Relaxed structures: amorphous SiO2/HfO2 with an oxide layer of 75% Ho and 25% Dy

Each slab has the added oxide between SiO2 below and HfO2 above. Learned potentials melted, quenched and relaxed it. DFT then relaxed only its middle, for up to 12 steps.

A slab (Dy2Hf24Ho6O108Si24), relaxed in r2SCAN:
164
Lattice="10.5 0 0 0 10.5 0 0 0 29" pbc="T T F"
O 1.267 0.123 5.122
O 0.49 7.967 5.227
O 6.557 0.323 5.317
O 2.345 2.781 5.294
O 3.813 0.568 5.434
O 9.202 10.196 5.363
O 9.549 5.747 5.615
O 5.148 8.707 5.723
Si 0.176 9.542 5.694
Si 2.338 1.19 5.752
O 1.743 5.409 5.78
O 7.135 4.186 5.94
O 4.388 4.452 6.008
Si 0.481 6.482 6.013
O 7.004 6.656 6.036
Si 5.132 10.328 5.98
Si 2.765 4.144 6.149
Si 7.849 10.387 6.248
Si 8.097 5.47 6.316
Si 6.256 7.944 6.655
Si 5.749 4.013 6.831
O 7.51 8.94 6.918
O 1.971 1.234 7.335
O 0.181 9.492 7.309
O 5.652 2.505 7.385
O 7.8 0.941 7.509
O 5.297 0.058 7.605
O 0.517 6.892 7.587
O 2.685 3.723 7.72
O 8.501 5.274 7.891
O 5.387 7.601 7.985
Si 6.307 1.23 8.157
O 5.978 4.854 8.221
Si 0.326 8.301 8.377
Si 2.272 2.344 8.465
Si 7.392 5.019 9.042
O 9.447 8.154 9.247
O 1.522 8.78 9.343
O 3.379 1.668 9.45
O 1.135 2.942 9.501
Si 5.306 7.998 9.532
O 6.39 1.185 9.748
O 4.16 9.123 9.804
O 6.759 8.605 9.929
O 7.702 3.794 10.041
O 7.549 6.307 9.971
Si 8.16 7.787 10.194
O 4.685 6.706 10.325
Si 2.686 9.043 10.425
O 2.48 5.108 10.489
Si 1.589 3.762 10.859
Si 3.273 1.396 11.066
Si 3.379 6.267 11.183
O 2.472 10.431 11.254
Si 6.301 1.019 11.383
O 2.482 7.685 11.373
O 4.721 1.329 11.735
O 2.464 2.656 11.677
Si 7.416 3.743 11.656
O 0.372 4.283 11.741
O 8.665 7.907 11.702
O 5.97 4.438 11.915
O 7.241 2.188 12.027
O 6.722 10.178 12.083
O 8.498 4.494 12.578
O 3.833 5.753 12.632
Ho 0.223 7.933 12.673
Si 10.04 4.557 13.142
Si 5.369 5.346 13.103
O 6.181 6.703 13.363
Dy 7.256 8.593 13.371
O 10.459 6.062 13.668
O 9.416 9.224 13.893
O 1.572 8.271 14.174
O 10.31 3.52 14.296
O 2.71 1.675 14.418
O 5.188 9.045 14.499
O 5.23 4.681 14.562
Ho 2.992 9.855 14.878
Ho 4.219 2.803 15.321
O 0.761 0.154 15.411
Si 9.901 9.79 15.358
Ho 5.329 6.975 15.522
Dy 1.035 2.38 15.619
Ho 1.229 6.795 15.757
O 8.69 0.302 15.9
O 7.269 8.008 15.87
O 3.282 7.756 16.049
O 4.314 0.65 16.107
O 2.705 4.164 16.06
Ho 6.326 10.058 16.11
O 10.114 8.432 16.293
O 10.048 5.982 17.429
O 10.027 2.73 17.546
O 4.596 2.766 17.613
O 4.737 6.123 17.6
Hf 8.61 7.677 17.614
O 6.432 0.91 17.731
O 2.125 2.181 17.684
O 7.534 2.943 17.695
O 7.46 5.967 17.699
O 5.043 9.252 17.693
O 2.142 6.228 17.821
Hf 8.534 1.108 17.856
O 2.39 9.63 17.851
Hf 3.682 0.82 18.047
Hf 3.469 4.463 18
O 7.95 9.55 17.99
Hf 8.809 4.415 18.145
Hf 3.558 7.855 18.164
O 10.234 0.654 18.999
O 10.244 7.975 19.054
Hf 0.874 2.503 19.224
Hf 6.11 2.568 19.192
Hf 6.126 6.101 19.303
Hf 0.766 6.175 19.277
Hf 0.978 9.607 19.34
Hf 6.319 9.667 19.293
O 5.003 4.363 19.452
O 10.254 4.377 19.541
O 4.913 0.829 19.63
O 2.241 4.249 19.599
O 7.529 7.748 19.639
O 4.967 7.774 19.633
O 2.198 0.848 19.793
O 7.613 0.97 19.8
O 7.549 4.383 19.773
O 2.205 7.839 19.779
O 1.124 2.592 21.396
O 6.37 2.597 21.402
O 1.116 6.096 21.4
O 6.368 6.091 21.387
O 1.117 9.586 21.402
O 6.37 9.587 21.395
O 3.648 2.59 21.595
O 8.897 2.594 21.59
O 3.642 6.091 21.588
O 8.895 6.094 21.599
O 3.645 9.589 21.59
O 8.896 9.595 21.603
Hf 2.533 0.84 21.881
Hf 7.784 0.844 21.886
Hf 2.532 4.341 21.879
Hf 7.781 4.344 21.88
Hf 2.527 7.841 21.884
Hf 7.783 7.843 21.88
Hf 5.116 2.591 22.984
Hf 10.368 2.594 22.979
Hf 5.118 6.09 22.972
Hf 10.366 6.093 22.987
Hf 5.116 9.588 22.977
Hf 10.368 9.592 22.989
O 6.409 7.838 23.348
O 1.161 0.843 23.352
O 3.97 0.839 23.408
O 6.41 0.84 23.353
O 9.221 0.85 23.413
O 1.161 4.344 23.352
O 3.97 4.342 23.405
O 6.41 4.348 23.352
O 9.219 4.341 23.409
O 1.16 7.843 23.362
O 3.969 7.841 23.404
O 9.218 7.844 23.414

A slab (Dy2Hf24Ho6O108Si24), relaxed in r2SCAN:
164
Lattice="10.5 0 0 0 10.5 0 0 0 29" pbc="T T F"
O 7.506 3.908 5.035
O 5.923 6.235 5.225
O 10.264 2.8 5.313
Si 8.931 3.667 5.822
Si 6.281 4.722 5.797
O 1.143 0.468 5.943
O 2.437 2.69 5.949
O 4.933 3.802 5.868
O 3.517 6.931 5.854
O 5.306 8.948 5.867
O 9.44 5.187 6.131
Si 5.055 7.336 6.091
O 4.754 1.205 6.161
Si 0.943 2.064 6.228
O 1.452 8.335 6.349
Si 3.985 2.627 6.498
O 1.377 5.684 6.674
Si 4.836 10.209 6.826
Si 2.263 7.018 6.857
Si 1.723 9.815 6.928
O 8.547 2.899 7.204
O 6.855 5.044 7.286
O 3.308 9.922 7.253
Si 10.419 5.594 7.353
O 5.298 7.05 7.678
O 0.447 2.175 7.798
O 3.798 2.827 8.102
O 10.167 6.987 8.129
O 5.816 10.239 8.131
Si 6.586 6.3 8.27
O 7.691 7.498 8.335
O 1.031 9.946 8.35
Si 9.658 3 8.383
O 2.628 7.058 8.438
O 10.247 4.505 8.535
Si 9.018 7.378 9.274
Si 3.726 2.119 9.54
O 2.58 1.02 9.71
O 9.308 2.25 9.742
Si 5.463 10.101 9.696
O 6.319 5.814 9.786
Si 3.208 7.739 9.825
O 4.474 8.802 9.83
Si 1.564 10.243 9.838
O 5.042 1.224 9.954
O 9.159 8.755 10.14
O 8.799 6.164 10.399
O 2.08 8.794 10.409
O 3.768 3.422 10.546
O 6.789 9.836 10.502
O 3.5 6.386 10.705
O 0.447 0.333 10.794
O 7.288 3.711 10.935
Si 7.415 5.296 10.91
Si 9.881 1.508 11.063
Si 8.189 9.577 11.255
Si 3.388 4.886 11.378
O 8.672 0.613 11.681
O 1.798 4.718 11.693
Ho 5.645 2.651 11.895
O 0.081 2.621 11.993
O 7.268 5.827 12.434
O 4.912 0.644 12.458
O 4.419 4.685 12.592
O 8.008 8.715 12.564
Si 0.88 3.835 12.731
Ho 9.036 6.983 13.175
O 10.251 4.828 13.382
O 2.505 10.281 13.405
O 0.022 8.781 13.483
Si 4.148 0.038 13.687
O 6.176 3.01 13.847
O 1.964 3.307 13.848
Si 1.46 9.148 14.055
O 2.341 7.759 14.239
Dy 6.134 5.171 14.312
O 4.678 9.086 14.252
O 10.46 1.777 14.869
O 4.463 6.499 14.922
O 7.781 6.676 14.91
O 4.195 1.089 14.96
Si 3.81 7.946 15.012
Dy 2.735 5.021 15.092
Ho 9.331 10.478 15.121
Ho 9.522 3.614 15.21
O 7.556 1.057 15.272
Ho 2.038 1.549 15.476
O 1.164 9.939 15.458
Hf 6.024 2.121 15.647
O 4.428 3.913 15.834
O 7.447 3.954 15.839
O 0.802 4.546 15.997
O 9.324 8.651 16.427
O 3.363 8.364 16.503
Hf 7.861 7.472 16.72
O 5.68 0.515 17.343
O 9.837 0.557 17.365
O 2.501 2.795 17.416
O 9.036 5.903 17.431
O 6.047 8.197 17.404
O 9.579 3.264 17.545
O 2.661 0.176 17.571
O 2.698 5.425 17.579
Ho 0.746 9.476 17.599
O 6.073 2.915 17.652
O 6.081 5.523 17.723
Hf 4.467 9.51 17.777
Hf 0.935 4.03 17.927
Hf 4.358 4.063 17.917
Hf 7.744 4.149 17.931
O 0.831 7.664 18.799
O 7.914 7.76 18.977
Hf 9.517 1.423 19.104
O 4.151 7.899 19.147
Hf 2.546 1.415 19.169
Hf 6.155 1.384 19.153
Hf 2.577 6.644 19.185
Hf 9.532 6.684 19.239
Hf 5.991 6.888 19.157
O 0.824 2.535 19.337
O 4.249 2.591 19.321
O 7.843 2.633 19.306
O 0.816 0.011 19.609
O 4.39 0.023 19.615
O 7.799 0.167 19.625
O 0.794 5.279 19.563
O 4.309 5.363 19.614
O 7.892 5.303 19.671
O 2.569 1.204 21.279
O 6.07 1.208 21.279
O 9.57 1.203 21.28
O 2.568 6.451 21.263
O 6.065 6.455 21.263
O 9.572 6.452 21.267
O 2.569 3.922 21.464
O 6.07 3.926 21.466
O 9.573 3.922 21.462
O 2.568 9.177 21.471
O 6.07 9.18 21.474
O 9.568 9.176 21.47
Hf 0.821 5.039 21.745
Hf 4.319 5.038 21.745
Hf 7.822 5.038 21.743
Hf 0.819 10.291 21.762
Hf 4.319 10.29 21.761
Hf 7.82 10.292 21.764
Hf 2.57 2.454 22.862
Hf 6.071 2.456 22.861
Hf 9.572 2.456 22.861
Hf 2.568 7.697 22.852
Hf 6.068 7.698 22.852
Hf 9.569 7.7 22.854
O 0.822 1.157 23.238
O 4.32 1.156 23.237
O 7.82 1.159 23.238
O 0.822 6.402 23.222
O 4.317 6.401 23.22
O 7.817 6.404 23.216
O 0.819 3.601 23.28
O 4.318 3.599 23.278
O 7.823 3.601 23.276
O 0.817 8.844 23.284
O 4.317 8.842 23.282
O 7.82 8.844 23.285

A slab (Dy2Hf24Ho6O108Si24), relaxed in r2SCAN:
164
Lattice="10.5 0 0 0 10.5 0 0 0 29" pbc="T T F"
O 0.204 5.249 5.342
O 2.096 7.242 5.476
O 9.776 2.42 5.597
O 7.091 1.838 5.743
O 10 7.893 5.698
O 7.37 8.236 5.681
O 4.869 7.239 5.811
O 8.949 10.359 5.806
Si 0.604 6.722 5.963
Si 8.625 1.405 6.229
Si 10.411 3.842 6.179
O 4.255 3.054 6.347
Si 3.409 7.758 6.32
Si 8.78 8.806 6.279
O 3.461 9.398 6.345
Si 6.324 7.329 6.533
Si 5.748 2.313 6.63
O 7.015 5.874 6.722
O 1.421 3.504 6.762
O 9.135 4.276 7.092
O 5.224 0.851 7.151
O 2.651 1.291 7.338
Si 2.862 2.906 7.269
Si 3.783 0.12 7.376
O 6.499 3.457 7.502
Si 7.624 4.631 7.546
O 0.657 6.54 7.58
O 3.221 7.095 7.798
O 8.755 1.414 7.872
O 8.639 8.682 7.928
O 6.136 8.044 7.997
Si 1.826 6.92 8.622
O 3.176 3.6 8.727
O 3.758 9.966 8.837
Si 7.291 8.768 8.887
O 7.843 4.937 9.11
O 7.026 10.352 9.135
Si 8.204 0.985 9.336
O 1.648 8.311 9.412
O 1.957 5.729 9.706
Si 2.538 9.598 9.863
O 1.454 0.281 10.026
O 7.71 2.379 10.017
Si 2.979 4.514 10.018
O 9.358 0.417 10.291
O 7.557 8.105 10.318
Si 7.89 3.932 10.384
O 4.432 5.151 10.365
Si 0.244 0.38 11.138
O 9.265 4.341 11.139
O 2.39 3.688 11.27
O 3.286 9.344 11.27
O 6.674 4.16 11.491
Si 5.393 5.209 11.667
O 6.061 6.665 11.826
Si 7.366 7.618 11.847
O 0.511 1.825 11.88
O 5.482 0.313 11.992
O 8.751 6.79 12.208
O 0.24 9.668 12.179
O 3.025 1.282 12.327
Si 1.936 2.486 12.332
Si 3.936 10.441 12.282
Si 9.441 5.292 12.449
O 0.432 5.761 12.837
O 4.588 4.78 12.96
O 7.224 8.696 13.017
Dy 0.1 7.998 13.491
Ho 2.549 5.295 13.589
O 1.866 3.264 13.719
O 8.688 4.548 13.66
O 4.07 9.726 13.739
Hf 6.312 10.355 13.771
O 7.878 1.053 13.924
Ho 6.884 3.119 13.858
O 2.065 7.469 14.161
O 5.309 1.684 14.421
O 6.017 4.326 15.425
O 9.67 6.838 15.398
Ho 3.632 8.25 15.375
O 9.662 9.412 15.382
O 3.713 5.816 15.487
Ho 9.396 1.217 15.622
O 8.114 2.944 15.697
O 5.585 9.885 15.709
Hf 4.098 1.09 15.838
Ho 9.429 4.617 15.76
O 2.611 10.096 15.981
O 0.322 2.951 16.113
Si 4.567 4.567 16.056
O 3.771 3.148 16.158
Si 9.438 8.126 16.314
O 8.073 8.053 17.264
O 8.06 1.01 17.415
Dy 6.818 2.954 17.476
O 7.939 4.948 17.536
O 0.129 0.877 17.632
O 5.243 1.225 17.556
O 5.167 4.941 17.627
O 2.657 8.042 17.589
O 0.074 8.174 17.56
O 2.644 1.344 17.692
O 0.04 5.019 17.714
O 5.374 7.957 17.657
Ho 6.591 9.906 17.716
Hf 1.403 2.991 17.803
O 2.505 4.733 17.842
Hf 1.649 9.995 17.808
Hf 6.695 6.453 18.1
Hf 1.53 6.439 18.201
Hf 9.291 1.119 19.14
O 8.252 2.931 19.196
Hf 9.257 4.696 19.233
Hf 4.109 8.201 19.248
Hf 4.085 1.302 19.276
Hf 4 4.603 19.333
Hf 9.357 8.279 19.34
O 2.983 9.945 19.305
O 8.204 9.871 19.384
O 0.225 2.963 19.511
O 8.186 6.55 19.487
O 2.903 2.938 19.555
O 5.441 2.981 19.634
O 2.976 6.47 19.605
O 5.528 6.402 19.733
O 0.254 6.543 19.744
O 0.286 9.836 19.674
O 5.446 9.913 19.653
O 4.354 1.193 21.356
O 9.606 1.194 21.355
O 4.354 4.693 21.358
O 9.605 4.692 21.353
O 4.355 8.192 21.354
O 9.604 8.198 21.354
O 1.634 1.197 21.55
O 1.632 8.198 21.547
O 6.884 1.19 21.555
O 1.633 4.696 21.552
O 6.881 4.689 21.552
O 6.882 8.194 21.553
Hf 0.519 2.946 21.838
Hf 5.768 2.94 21.841
Hf 0.519 6.447 21.835
Hf 5.769 6.441 21.84
Hf 0.516 9.947 21.836
Hf 5.768 9.943 21.841
Hf 3.102 1.194 22.941
Hf 8.356 1.192 22.943
Hf 3.105 4.695 22.943
Hf 8.356 4.691 22.939
Hf 3.102 8.195 22.938
Hf 8.355 8.195 22.941
O 4.399 2.942 23.315
O 9.65 2.946 23.311
O 4.401 6.446 23.314
O 9.651 6.447 23.308
O 4.393 9.943 23.309
O 9.646 9.947 23.311
O 1.957 2.946 23.367
O 7.209 2.943 23.368
O 1.959 6.447 23.362
O 7.211 6.441 23.363
O 1.952 9.947 23.366
O 7.204 9.943 23.374

A slab (Dy2Hf24Ho6O108Si24), relaxed in r2SCAN:
164
Lattice="10.5 0 0 0 10.5 0 0 0 29" pbc="T T F"
O 5.003 0.852 5.144
O 7.592 0.254 5.153
O 8.409 8.034 5.159
O 2.281 0.068 5.43
O 10.147 10.115 5.379
O 7.334 5.437 5.531
O 4.732 4.597 5.593
O 6.743 2.852 5.699
Si 8.635 9.6 5.681
Si 6.46 1.243 5.814
Si 3.574 0.929 5.942
O 3.147 2.494 5.897
O 2.041 4.934 5.867
O 9.927 5.965 5.964
Si 8.407 6.592 5.989
Si 6.264 4.363 6.149
Si 3.355 4.049 6.282
Si 0.918 10.482 6.328
Si 0.693 5.272 6.735
O 0.814 1.424 7.05
O 8.428 9.501 7.29
O 3.861 0.274 7.418
O 6.341 0.931 7.406
O 0.218 3.897 7.399
O 7.872 6.981 7.481
O 0.94 9.397 7.532
O 5.873 8.886 7.597
O 6.105 4.55 7.78
O 3.555 4.084 7.907
O 1.153 6.205 7.962
Si 7.405 8.448 7.986
Si 0.314 2.493 8.141
Si 5.293 10.36 8.059
O 9.287 2.164 8.534
Si 4.897 4.13 8.821
Si 0.474 9.562 9.093
O 1.341 2.552 9.385
O 9.504 10.208 9.407
Si 1.095 6.637 9.53
O 5.288 2.806 9.641
O 7.385 8.307 9.589
O 0.437 8.086 9.674
O 5.173 10.398 9.708
Si 9.08 1.211 9.841
O 4.83 5.391 9.751
O 1.518 10.492 9.903
O 2.573 6.658 10.171
O 7.578 1.493 10.286
O 0.123 5.781 10.536
Si 1.246 1.443 10.597
Si 6.401 2.476 10.786
Si 4.018 6.297 10.782
O 4.967 7.614 10.83
Si 6.558 7.944 10.923
O 10.149 1.552 11.027
O 6.92 3.882 11.379
Si 5.31 10.424 11.367
O 7.278 6.636 11.572
O 5.62 1.493 11.819
O 2.207 1.722 11.792
O 6.538 9.361 11.763
O 3.933 5.383 12.105
Si 10.463 5.565 12.127
Si 7.404 5.163 12.271
O 4.068 10.043 12.292
O 9.005 4.907 12.532
O 0.973 4.383 12.556
Ho 2.891 3.483 12.736
O 0.138 6.779 13.202
O 6.586 5.19 13.641
O 3.75 7.867 13.684
Si 3.919 9.445 13.839
Ho 4.558 6.06 14.198
O 10.186 9.215 14.197
O 9.72 1.726 14.315
Hf 0.808 0.406 14.516
O 1.877 2.302 14.507
Ho 0.094 3.693 14.482
O 3.024 4.671 14.54
Si 10.074 7.63 14.514
O 2.567 10.091 14.461
O 8.515 7.187 14.796
O 5.188 9.848 14.777
Dy 7.034 8.837 15.268
O 8.727 3.698 15.685
Ho 7.34 5.348 15.744
O 5.82 7.039 15.75
O 7.432 0.387 15.941
O 0.324 7.248 15.923
O 5.445 4.028 16.043
Hf 8.765 1.759 16.133
Dy 3.038 3.4 16.153
O 0.173 0.535 16.396
O 0.927 3.887 16.488
Ho 5.753 0.341 17.465
O 6.766 8.865 17.559
O 7.034 2.318 17.653
O 4.197 2.134 17.773
O 3.906 5.247 17.805
O 9.201 5.595 17.829
O 4.132 9.239 17.839
O 6.665 5.516 17.884
Ho 5.277 7.296 17.884
Hf 10.421 7.312 17.881
O 9.28 9.032 17.888
Hf 5.591 3.797 18.034
O 9.625 2.077 18.074
Hf 0.085 4.073 18.248
Hf 0.116 0.024 18.342
O 1.246 8.733 18.544
O 1.13 5.89 18.7
O 1.844 0.586 19.135
O 1.806 3.496 19.15
O 6.956 0.335 19.363
Hf 7.864 8.985 19.401
Hf 3.015 9.233 19.397
Hf 3.169 2.023 19.527
Hf 8.044 2.09 19.483
Hf 2.887 5.386 19.471
Hf 7.926 5.634 19.523
O 6.911 3.789 19.73
O 6.734 7.325 19.698
O 3.763 7.278 19.781
O 9.337 7.304 19.873
O 4.227 0.328 20.011
O 9.443 0.278 19.966
O 4.248 3.804 19.954
O 9.43 3.879 19.969
O 2.985 2.061 21.603
O 8.234 2.064 21.614
O 2.982 5.564 21.607
O 8.229 5.566 21.619
O 2.981 9.056 21.603
O 8.228 9.059 21.616
O 0.261 2.062 21.808
O 5.514 2.06 21.804
O 0.258 5.561 21.808
O 5.512 5.56 21.801
O 0.257 9.057 21.812
O 5.51 9.057 21.809
Hf 4.4 0.308 22.086
Hf 9.649 0.309 22.097
Hf 4.398 3.809 22.085
Hf 9.646 3.81 22.1
Hf 4.395 7.308 22.088
Hf 9.642 7.31 22.102
Hf 1.738 2.058 23.191
Hf 6.983 2.058 23.197
Hf 1.733 5.558 23.193
Hf 6.978 5.559 23.201
Hf 1.737 9.056 23.192
Hf 6.982 9.057 23.201
O 0.591 0.309 23.62
O 3.031 0.306 23.556
O 5.836 0.31 23.62
O 8.278 0.311 23.569
O 0.59 3.812 23.622
O 3.032 3.805 23.56
O 5.835 3.812 23.617
O 8.278 3.806 23.575
O 0.589 7.306 23.624
O 3.031 7.311 23.567
O 5.835 7.306 23.62
O 8.278 7.314 23.58

A slab (Dy2Hf24Ho6O108Si24), relaxed in r2SCAN:
164
Lattice="10.5 0 0 0 10.5 0 0 0 29" pbc="T T F"
O 1.678 7.81 5.041
O 2.26 10.498 5.273
O 1.025 2.388 5.483
O 1.518 5.007 5.538
O 9.948 6.637 5.506
O 4.038 8.484 5.693
O 7.526 5.428 5.812
Si 1.042 6.544 5.822
Si 2.509 8.99 5.799
Si 2.102 1.363 6.149
O 3.497 2.172 6.138
O 5.747 3.474 6.213
O 9.637 4.157 6.231
O 5.216 6.1 6.173
O 5.687 0.768 6.298
Si 0.705 3.779 6.258
Si 9.001 5.64 6.36
Si 6.244 4.941 6.659
Si 4.938 7.596 6.701
Si 4.978 2.168 6.753
O 6.199 8.6 6.973
O 1.365 6.654 7.421
O 2.074 9.091 7.351
Si 6.011 10.142 7.44
O 1.629 1.094 7.697
O 0.963 3.523 7.86
O 8.922 6.267 7.852
O 7.383 0.137 8.108
O 4.189 7.248 8.069
O 9.574 1.588 8.157
O 6.573 4.87 8.266
Si 1.471 7.997 8.347
O 4.911 2.234 8.396
Si 0.591 2.062 8.5
O 4.709 10.22 8.465
O 10.448 8.305 8.774
Si 8.236 1.189 8.976
O 7.522 2.604 9.126
Si 9.528 7.003 9.172
Si 4.54 1.016 9.415
Si 6.92 4.033 9.625
Si 3.72 6.93 9.581
O 3.539 5.311 9.723
O 2.344 7.782 9.678
O 0.786 2.054 10.089
O 0.104 6.146 10.054
O 8.295 7.487 10.064
O 3.144 0.945 10.202
O 8.35 0.453 10.446
O 8.112 4.803 10.475
O 5.678 0.984 10.6
O 5.691 3.768 10.598
O 4.527 7.347 10.914
O 6.535 9.052 10.957
Si 2.078 1.83 11.063
Si 6.885 0.068 11.217
Si 3.416 4.713 11.227
O 2.924 3.195 11.323
Si 7.604 7.913 11.45
Si 0.58 5.78 11.562
O 10.415 4.305 11.747
Si 8.782 4.276 11.886
O 2.187 5.626 11.869
O 8.189 2.799 12.033
O 6.7 6.739 12.137
O 1.415 1.123 12.34
Si 5.102 6.705 12.321
Ho 5.891 2.6 12.419
O 4.543 5.135 12.355
Ho 9.429 1.045 12.524
O 8.565 8.479 12.579
O 7.079 0.61 12.689
O 0.298 6.841 12.74
O 8.552 5.102 13.269
O 4.134 1.969 13.629
O 4.553 7.394 13.653
Dy 2.233 6.96 14.127
O 9.76 2.51 14.2
Ho 9.128 7.056 14.171
Ho 2.429 0.61 14.289
O 6.47 3.168 14.437
O 2.622 9.025 14.423
O 9.585 10.466 14.369
Ho 8.296 3.889 15.204
Si 9.846 1.273 15.272
Hf 4.905 2.51 15.434
O 0.471 6.479 15.432
O 7.869 6.005 15.649
Dy 4.376 8.678 15.743
O 4.042 0.554 15.836
O 0.893 1.181 15.795
O 3.987 4.118 15.996
O 3.268 6.894 16.137
O 8.751 1.725 16.402
O 6.009 1.782 16.991
Hf 0.398 6.023 17.347
O 5.769 7.129 17.279
O 9.366 4.585 17.397
Hf 4.18 5.576 17.356
O 6.117 4.574 17.524
O 9.256 7.267 17.527
O 5.902 9.717 17.537
Hf 7.529 6.1 17.637
O 2.702 9.616 17.596
O 2.153 4.963 17.712
O 9.355 10.058 17.689
Hf 7.567 0.643 17.845
Ho 0.938 0.565 17.88
Hf 4.295 0.611 17.958
O 2.773 1.925 18.107
O 0.856 7.412 18.748
O 7.856 2.226 19.017
O 0.436 2.326 18.973
Hf 2.199 3.549 19.133
O 4.027 7.215 19.064
Hf 5.791 8.396 19.117
Hf 9.368 8.611 19.071
Hf 6.041 3.382 19.172
Hf 9.398 3.554 19.192
Hf 2.474 8.457 19.23
O 5.205 1.654 19.335
O 7.534 7.441 19.255
O 4.153 4.393 19.401
O 7.686 4.754 19.619
O 7.624 9.95 19.583
O 0.535 4.767 19.674
O 0.689 9.792 19.661
O 4.183 9.79 19.654
O 2.402 3.49 21.292
O 5.905 3.49 21.293
O 9.405 3.492 21.295
O 2.404 8.74 21.28
O 5.902 8.743 21.281
O 9.405 8.745 21.279
O 2.403 0.766 21.475
O 5.904 0.767 21.479
O 9.404 0.771 21.477
O 2.404 6.014 21.486
O 5.905 6.015 21.485
O 9.405 6.017 21.475
Hf 0.653 4.9 21.776
Hf 4.154 4.9 21.777
Hf 7.655 4.899 21.777
Hf 0.653 10.152 21.763
Hf 4.152 10.15 21.761
Hf 7.654 10.153 21.762
Hf 2.404 2.232 22.871
Hf 5.904 2.232 22.873
Hf 9.404 2.233 22.875
Hf 2.404 7.489 22.868
Hf 5.905 7.489 22.867
Hf 9.405 7.487 22.862
O 0.655 3.526 23.248
O 4.153 3.526 23.246
O 7.653 3.525 23.249
O 0.653 8.778 23.233
O 4.152 8.779 23.235
O 7.651 8.778 23.231
O 0.654 1.083 23.294
O 4.152 1.084 23.291
O 7.654 1.083 23.295
O 0.649 6.338 23.297
O 4.154 6.339 23.3
O 7.658 6.34 23.297

A slab (Dy2Hf24Ho6O108Si24), relaxed in r2SCAN:
164
Lattice="10.5 0 0 0 10.5 0 0 0 29" pbc="T T F"
O 0.426 2.668 5.118
O 3.056 2.138 5.24
O 5.72 2.302 5.183
O 8.345 2.953 5.27
O 6.562 4.777 5.749
Si 6.883 3.196 5.878
Si 4.426 1.811 6.031
Si 9.728 3.36 5.979
Si 1.737 2.535 6.074
O 10.031 4.957 6.104
O 4.343 6.039 6.073
O 3.531 8.483 6.151
O 1.696 6.511 6.252
O 4.562 0.267 6.407
Si 3.181 6.99 6.653
O 1.871 3.975 6.842
Si 5.746 5.693 6.798
Si 0.891 5.282 6.944
O 1.403 1.349 7.15
O 6.633 6.939 7.285
Si 4.098 9.515 7.274
O 4.299 2.592 7.454
O 6.863 2.815 7.473
O 9.836 2.84 7.533
O 9.449 0.381 8.008
Si 0.095 1.511 8.105
O 5.412 4.876 8.159
O 5.341 8.984 8.163
Si 5.512 3.273 8.273
O 3.284 7.019 8.288
O 7.892 8.933 8.335
O 2.936 9.624 8.426
O 0.522 5.616 8.482
Si 6.588 8.017 8.49
Si 8.338 10.274 9.094
Si 2.738 8.229 9.281
O 7.05 0.551 9.616
O 0.577 1.966 9.58
O 8.271 5.064 9.834
O 1.193 8.355 9.792
O 5.722 2.963 9.87
O 6.614 7.263 9.928
Ho 10.285 4.402 9.993
O 9.346 9.757 10.275
O 3.171 1.459 10.386
O 3.766 8.163 10.537
Si 7.455 6.107 10.708
Si 1.654 1.543 10.791
Si 0.248 9.231 10.792
Ho 5.195 0.686 10.916
O 1.101 0.049 11.32
Si 6.282 3.564 11.294
O 6.253 5.184 11.508
O 0.254 5.772 11.485
O 1.129 2.708 11.811
O 7.744 3.024 11.761
O 8.366 6.744 11.907
O 6.49 9.937 12.062
Si 3.744 8.368 12.155
O 10.478 8.406 12.172
O 5.217 2.754 12.253
Si 9.961 6.823 12.385
O 3.672 9.957 12.438
O 2.554 7.58 12.851
O 5.114 7.848 12.899
Si 6.27 9.024 13.314
Si 8.232 2.983 13.351
O 2.892 2.281 13.501
Si 1.159 2.666 13.513
O 9.803 3.179 13.53
Dy 1.682 9.936 13.586
Si 4.292 2.997 13.664
O 4.255 4.61 13.889
O 10.256 6.528 13.949
O 7.656 1.585 13.952
Ho 6.151 5.88 14.001
O 7.222 7.924 14
O 0.767 1.23 14.153
O 7.64 4.272 14.168
O 1.332 4.094 14.325
Ho 2.245 6.031 14.357
O 6.013 10.07 14.646
O 5.179 2.144 14.759
Si 6.475 1.166 14.969
O 1.318 8.605 15.155
Ho 9.848 4.751 15.278
O 5.391 6.451 15.896
O 1.079 6.032 16.132
Ho 6.99 8.167 16.139
O 8.791 9.381 16.117
O 8.652 6.514 16.153
Hf 10.287 7.998 16.169
O 6.892 1.238 16.519
O 9.92 4.32 17.577
O 10.316 1.524 17.669
O 3.085 1.814 17.742
O 0.11 9.46 17.75
Hf 8.64 0.287 17.762
O 6.77 4.547 17.834
O 3.319 4.554 17.797
O 3.268 7.051 17.767
O 6.739 9.628 17.829
O 3.166 9.745 17.821
Dy 4.94 0.533 17.914
Hf 5.002 5.888 17.969
O 10.305 6.945 18.016
O 6.812 7.034 17.97
Hf 1.67 5.872 18.119
Hf 1.562 0.558 18.226
Hf 8.48 5.839 18.202
O 8.286 2.045 19.009
Hf 10.132 3.067 19.173
O 5.127 2.146 19.288
Hf 3.243 3.174 19.272
Hf 6.729 3.333 19.408
Hf 3.306 8.445 19.35
O 5.003 7.291 19.539
Hf 6.737 8.428 19.458
Hf 10.329 8.375 19.479
O 1.426 2.048 19.61
O 1.379 4.522 19.645
O 8.644 9.861 19.633
O 1.603 7.285 19.66
O 8.53 7.292 19.705
O 8.557 4.517 19.839
O 4.988 4.632 19.802
O 5.01 9.823 19.825
O 1.508 9.847 19.874
O 6.769 3.449 21.492
O 3.261 3.451 21.489
O 10.259 3.451 21.492
O 3.26 8.703 21.482
O 6.764 8.698 21.484
O 10.259 8.702 21.481
O 3.263 0.729 21.678
O 6.762 0.726 21.673
O 10.259 0.729 21.676
O 3.259 5.976 21.685
O 6.762 5.975 21.684
O 10.257 5.976 21.684
Hf 1.507 4.862 21.975
Hf 5.01 4.864 21.976
Hf 8.509 4.858 21.979
Hf 1.509 10.115 21.962
Hf 5.011 10.112 21.965
Hf 8.51 10.109 21.962
Hf 3.262 2.198 23.071
Hf 6.763 2.191 23.071
Hf 10.259 2.194 23.071
Hf 6.76 7.448 23.07
Hf 3.257 7.451 23.068
Hf 10.258 7.45 23.068
O 1.511 3.489 23.446
O 5.009 3.49 23.445
O 1.506 8.742 23.434
O 5.006 8.744 23.44
O 8.51 8.741 23.44
O 1.51 1.048 23.491
O 5.014 1.047 23.494
O 8.508 1.043 23.492
O 8.511 3.486 23.454
O 1.507 6.301 23.498
O 5.009 6.303 23.498
O 8.507 6.299 23.501
